Relaxed structures: Fm-3m MgSe(100) on F-43m InP(110)

10 cells of MgSe(100) on 6 of InP(110), with [021] along [001]; the film is strained by +2.4% and −3.4% in the plane and +0.5% along its normal. The learned potential PET-MAD placed the film on the substrate, for up to three pairs of terminations. DFT then relaxed up to 6 Å on each side of the interface, with the rest of the substrate held and the rest of the film rigid, and the same atoms of each slab alone.

The interface (66 In, 70 Mg, 66 P and 70 Se atoms), relaxed in r2SCAN+rVV10:
272
Lattice="0 11.772 0 -12.4861 0 0 0 0 53.76" pbc="T T F"
P -10.407 4.235 6.681
P -6.245 4.235 6.681
P -2.083 4.235 6.681
P -10.407 10.121 6.681
P -6.245 10.121 6.681
P -2.083 10.121 6.681
In -8.327 5.468 7.343
In -4.165 5.468 7.343
In -0.003 5.468 7.343
In -8.327 11.354 7.343
In -4.165 11.354 7.343
In -0.003 11.354 7.343
In -10.403 2.93 8.902
In -6.24 2.93 8.902
In -2.079 2.93 8.902
In -10.403 8.816 8.902
In -6.24 8.816 8.902
In -2.079 8.816 8.902
P -12.484 1.466 9.002
P -8.322 1.466 9.002
P -4.16 1.466 9.002
P -12.484 7.352 9.002
P -8.322 7.352 9.002
P -4.16 7.352 9.002
P -10.404 4.383 11.036
P -6.242 4.383 11.036
P -2.08 4.383 11.036
P -10.404 10.269 11.036
P -6.242 10.269 11.036
P -2.08 10.269 11.036
In -12.484 5.865 11.096
In -8.322 5.865 11.096
In -4.16 5.865 11.096
In -12.484 11.752 11.096
In -8.322 11.752 11.096
In -4.16 11.752 11.096
P -8.324 1.472 13.142
P -4.162 1.472 13.142
P 0 1.472 13.142
In -10.405 2.943 13.142
In -6.243 2.943 13.142
In -2.081 2.943 13.142
P -8.324 7.358 13.142
P -4.162 7.358 13.142
P 0 7.358 13.142
In -10.405 8.829 13.142
In -6.243 8.829 13.142
In -2.081 8.829 13.142
In -8.324 0 15.223
In -4.162 0 15.223
In 0 0 15.223
P -10.405 4.415 15.223
P -6.243 4.415 15.223
P -2.081 4.415 15.223
In -8.324 5.886 15.223
In -4.162 5.886 15.223
In 0 5.886 15.223
P -10.405 10.3 15.223
P -6.243 10.3 15.223
P -2.081 10.3 15.223
P -8.324 1.472 17.304
P -4.162 1.472 17.304
P 0 1.472 17.304
In -10.405 2.943 17.304
In -6.243 2.943 17.304
In -2.081 2.943 17.304
P -8.324 7.358 17.304
P -4.162 7.358 17.304
P 0 7.358 17.304
In -10.405 8.829 17.304
In -6.243 8.829 17.304
In -2.081 8.829 17.304
In -8.324 0 19.385
In -4.162 0 19.385
In 0 0 19.385
P -10.405 4.415 19.385
P -6.243 4.415 19.385
P -2.081 4.415 19.385
In -8.324 5.886 19.385
In -4.162 5.886 19.385
In 0 5.886 19.385
P -10.405 10.3 19.385
P -6.243 10.3 19.385
P -2.081 10.3 19.385
P -8.324 1.472 21.466
P -4.162 1.472 21.466
P 0 1.472 21.466
In -10.405 2.943 21.466
In -6.243 2.943 21.466
In -2.081 2.943 21.466
P -8.324 7.358 21.466
P -4.162 7.358 21.466
P 0 7.358 21.466
In -10.405 8.829 21.466
In -6.243 8.829 21.466
In -2.081 8.829 21.466
P -10.36 4.443 23.513
P -6.196 4.439 23.537
P -2.054 4.443 23.543
In -12.441 5.896 23.532
P -6.285 10.293 23.527
In -8.38 11.729 23.507
In -0.061 11.749 23.541
In -4.191 11.755 23.538
In -8.278 5.919 23.575
In -4.128 5.926 23.571
P -10.459 10.266 23.579
P -2.123 10.256 23.567
P -8.354 1.512 25.5
In -10.487 2.904 25.525
P -4.183 1.456 25.632
P -0.106 1.53 25.563
In -6.284 2.92 25.581
P -12.382 7.367 25.635
In -2.211 3.016 25.66
P -8.288 7.346 25.722
P -4.157 7.413 25.659
In -1.984 8.794 25.68
In -6.211 8.911 25.672
In -10.286 8.9 25.762
In -0.312 5.503 27.268
In -8.633 5.467 27.435
In -3.858 11.408 27.393
In -8.001 0.036 27.51
In -4.546 5.743 27.528
In -12.195 11.704 27.477
P -10.736 4.123 27.729
P -6.507 4.19 27.742
P -2.427 4.338 27.85
P -6.01 10.23 27.809
P -1.708 10.182 27.77
P -10.075 10.403 27.791
Se -8.268 1.537 29.936
Se -12.154 0.618 30.188
Mg -10.708 3.001 30.197
Se -5.493 6.484 30.178
Mg -6.85 4.042 30.354
Mg -0.935 9.907 30.398
Se -9.267 5.332 30.523
Se -2 7.539 30.538
Mg -9.623 10.992 30.47
Se -4.465 2.819 30.601
Mg -3.122 5.152 30.621
Se -3.414 11.201 30.61
Se -10.87 8.685 30.684
Mg -4.605 8.857 30.655
Mg -5.86 0.518 30.77
Mg -2.028 1.782 30.75
Se -0.631 4.08 30.765
Mg -8.396 7.717 30.845
Se -7.112 9.92 30.83
Mg -12.086 6.449 30.909
Se -10.659 2.85 33.194
Se -6.98 4.042 33.2
Mg -4.506 2.892 33.291
Mg -9.446 5.212 33.305
Se -3.261 5.238 33.35
Mg -2.02 7.608 33.255
Mg -10.813 8.799 33.334
Se -4.509 8.756 33.349
Se -0.799 9.993 33.269
Mg -3.278 11.125 33.33
Se -9.577 11.168 33.274
Mg -11.997 0.541 33.388
Se -5.824 0.557 33.397
Mg -8.278 1.709 33.44
Se -1.975 1.695 33.381
Mg -0.706 4.053 33.378
Mg -5.703 6.391 33.352
Se -8.209 7.545 33.428
Mg -7.046 9.942 33.407
Se -11.959 6.403 33.47
Se -11.998 0.529 36.087
Mg -5.755 0.529 36.087
Se -8.252 1.706 36.087
Mg -2.01 1.706 36.087
Mg -10.75 2.883 36.087
Se -4.507 2.883 36.087
Mg -7.004 4.06 36.087
Se -0.761 4.06 36.087
Se -9.501 5.237 36.087
Mg -3.258 5.237 36.087
Mg -11.998 6.415 36.087
Se -5.755 6.415 36.087
Mg -8.252 7.592 36.087
Se -2.01 7.592 36.087
Se -10.75 8.769 36.087
Mg -4.507 8.769 36.087
Se -7.004 9.946 36.087
Mg -0.761 9.946 36.087
Mg -9.501 11.123 36.087
Se -3.258 11.123 36.087
Mg -11.998 0.529 38.826
Se -5.755 0.529 38.826
Mg -8.252 1.706 38.826
Se -2.01 1.706 38.826
Se -10.75 2.883 38.826
Mg -4.507 2.883 38.826
Se -7.004 4.06 38.826
Mg -0.761 4.06 38.826
Mg -9.501 5.237 38.826
Se -3.258 5.237 38.826
Se -11.998 6.415 38.826
Mg -5.755 6.415 38.826
Se -8.252 7.592 38.826
Mg -2.01 7.592 38.826
Mg -10.75 8.769 38.826
Se -4.507 8.769 38.826
Mg -7.004 9.946 38.826
Se -0.761 9.946 38.826
Se -9.501 11.123 38.826
Mg -3.258 11.123 38.826
Se -11.998 0.529 41.565
Mg -5.755 0.529 41.565
Se -8.252 1.706 41.565
Mg -2.01 1.706 41.565
Mg -10.75 2.883 41.565
Se -4.507 2.883 41.565
Mg -7.004 4.06 41.565
Se -0.761 4.06 41.565
Se -9.501 5.237 41.565
Mg -3.258 5.237 41.565
Mg -11.998 6.415 41.565
Se -5.755 6.415 41.565
Mg -8.252 7.592 41.565
Se -2.01 7.592 41.565
Se -10.75 8.769 41.565
Mg -4.507 8.769 41.565
Se -7.004 9.946 41.565
Mg -0.761 9.946 41.565
Mg -9.501 11.123 41.565
Se -3.258 11.123 41.565
Se -5.755 0.526 44.258
Se -2.009 1.703 44.258
Se -10.749 2.881 44.258
Se -7.003 4.058 44.258
Se -3.258 5.235 44.258
Se -11.998 6.412 44.258
Se -8.252 7.589 44.258
Se -4.506 8.767 44.258
Se -0.76 9.944 44.258
Se -9.501 11.121 44.258
Mg -11.994 0.527 44.369
Mg -8.249 1.704 44.369
Mg -4.503 2.881 44.369
Mg -0.757 4.059 44.369
Mg -9.497 5.236 44.369
Mg -5.751 6.413 44.369
Mg -2.006 7.59 44.369
Mg -10.746 8.767 44.369
Mg -7 9.945 44.369
Mg -3.254 11.122 44.369
Mg -5.756 0.524 46.895
Mg -2.011 1.702 46.895
Mg -10.751 2.879 46.895
Mg -7.005 4.056 46.895
Mg -3.259 5.233 46.895
Mg -12 6.41 46.895
Mg -8.254 7.588 46.895
Mg -4.508 8.765 46.895
Mg -0.762 9.942 46.895
Mg -9.502 11.119 46.895
Se -12 0.522 47.112
Se -8.254 1.699 47.112
Se -4.509 2.876 47.112
Se -0.763 4.053 47.112
Se -9.503 5.231 47.112
Se -5.757 6.408 47.112
Se -2.011 7.585 47.112
Se -10.752 8.762 47.112
Se -7.006 9.94 47.112
Se -3.26 11.117 47.112

The strained slab of Fm-3m MgSe(100) alone (70 Mg and 70 Se atoms), relaxed in r2SCAN+rVV10:
140
Lattice="0 11.772 0 -12.4861 0 0 0 0 30.24" pbc="T T F"
Se -12.002 0.553 6.815
Se -8.257 1.73 6.816
Se -4.511 2.907 6.815
Se -0.765 4.085 6.816
Se -9.505 5.262 6.816
Se -5.76 6.439 6.816
Se -2.014 7.616 6.816
Se -10.754 8.793 6.816
Se -7.008 9.971 6.816
Se -3.262 11.148 6.816
Mg -5.76 0.553 7.054
Mg -2.014 1.73 7.054
Mg -10.754 2.907 7.054
Mg -7.008 4.084 7.055
Mg -3.262 5.261 7.055
Mg -12.002 6.439 7.054
Mg -8.257 7.616 7.054
Mg -4.51 8.793 7.054
Mg -0.765 9.971 7.055
Mg -9.505 11.148 7.054
Mg -12.003 0.553 9.578
Mg -8.257 1.731 9.578
Mg -4.511 2.908 9.578
Mg -0.765 4.085 9.578
Mg -9.506 5.262 9.578
Mg -5.76 6.439 9.578
Mg -2.014 7.617 9.578
Mg -10.754 8.794 9.578
Mg -7.008 9.971 9.578
Mg -3.262 11.148 9.578
Se -5.76 0.553 9.674
Se -2.014 1.731 9.674
Se -10.754 2.908 9.674
Se -7.008 4.085 9.674
Se -3.263 5.262 9.674
Se -12.003 6.439 9.674
Se -8.257 7.616 9.674
Se -4.511 8.794 9.674
Se -0.765 9.971 9.674
Se -9.506 11.148 9.674
Se -12.004 0.555 12.382
Mg -5.761 0.555 12.382
Se -8.258 1.732 12.382
Mg -2.015 1.732 12.382
Mg -10.755 2.91 12.382
Se -4.512 2.91 12.382
Mg -7.009 4.087 12.382
Se -0.766 4.087 12.382
Se -9.506 5.264 12.382
Mg -3.263 5.264 12.382
Mg -12.004 6.441 12.382
Se -5.761 6.441 12.382
Mg -8.258 7.618 12.382
Se -2.015 7.618 12.382
Se -10.755 8.796 12.382
Mg -4.512 8.796 12.382
Se -7.009 9.973 12.382
Mg -0.766 9.973 12.382
Mg -9.506 11.15 12.382
Se -3.263 11.15 12.382
Mg -12.004 0.555 15.121
Se -5.761 0.555 15.121
Mg -8.258 1.732 15.121
Se -2.015 1.732 15.121
Se -10.755 2.91 15.121
Mg -4.512 2.91 15.121
Se -7.009 4.087 15.121
Mg -0.766 4.087 15.121
Mg -9.506 5.264 15.121
Se -3.263 5.264 15.121
Se -12.004 6.441 15.121
Mg -5.761 6.441 15.121
Se -8.258 7.618 15.121
Mg -2.015 7.618 15.121
Mg -10.755 8.796 15.121
Se -4.512 8.796 15.121
Mg -7.009 9.973 15.121
Se -0.766 9.973 15.121
Se -9.506 11.15 15.121
Mg -3.263 11.15 15.121
Se -12.004 0.555 17.86
Mg -5.761 0.555 17.86
Se -8.258 1.732 17.86
Mg -2.015 1.732 17.86
Mg -10.755 2.91 17.86
Se -4.512 2.91 17.86
Mg -7.009 4.087 17.86
Se -0.766 4.087 17.86
Se -9.506 5.264 17.86
Mg -3.263 5.264 17.86
Mg -12.004 6.441 17.86
Se -5.761 6.441 17.86
Mg -8.258 7.618 17.86
Se -2.015 7.618 17.86
Se -10.755 8.796 17.86
Mg -4.512 8.796 17.86
Se -7.009 9.973 17.86
Mg -0.766 9.973 17.86
Mg -9.506 11.15 17.86
Se -3.263 11.15 17.86
Se -5.76 0.553 20.554
Se -2.014 1.73 20.554
Se -10.755 2.907 20.554
Se -7.009 4.084 20.554
Se -3.263 5.261 20.554
Se -12.003 6.439 20.554
Se -8.257 7.616 20.554
Se -4.511 8.793 20.554
Se -0.766 9.97 20.554
Se -9.506 11.148 20.554
Mg -12 0.553 20.665
Mg -8.254 1.731 20.665
Mg -4.508 2.908 20.665
Mg -0.762 4.085 20.665
Mg -9.502 5.262 20.665
Mg -5.757 6.439 20.665
Mg -2.011 7.617 20.665
Mg -10.751 8.794 20.665
Mg -7.005 9.971 20.665
Mg -3.259 11.148 20.665
Mg -5.762 0.551 23.191
Mg -2.016 1.728 23.191
Mg -10.756 2.905 23.191
Mg -7.011 4.083 23.191
Mg -3.265 5.26 23.191
Mg -12.005 6.437 23.191
Mg -8.259 7.614 23.191
Mg -4.513 8.791 23.191
Mg -0.767 9.969 23.191
Mg -9.508 11.146 23.191
Se -12.006 0.548 23.407
Se -8.26 1.726 23.407
Se -4.514 2.903 23.407
Se -0.768 4.08 23.407
Se -9.508 5.257 23.407
Se -5.763 6.434 23.407
Se -2.017 7.612 23.407
Se -10.757 8.789 23.407
Se -7.011 9.966 23.407
Se -3.265 11.143 23.407
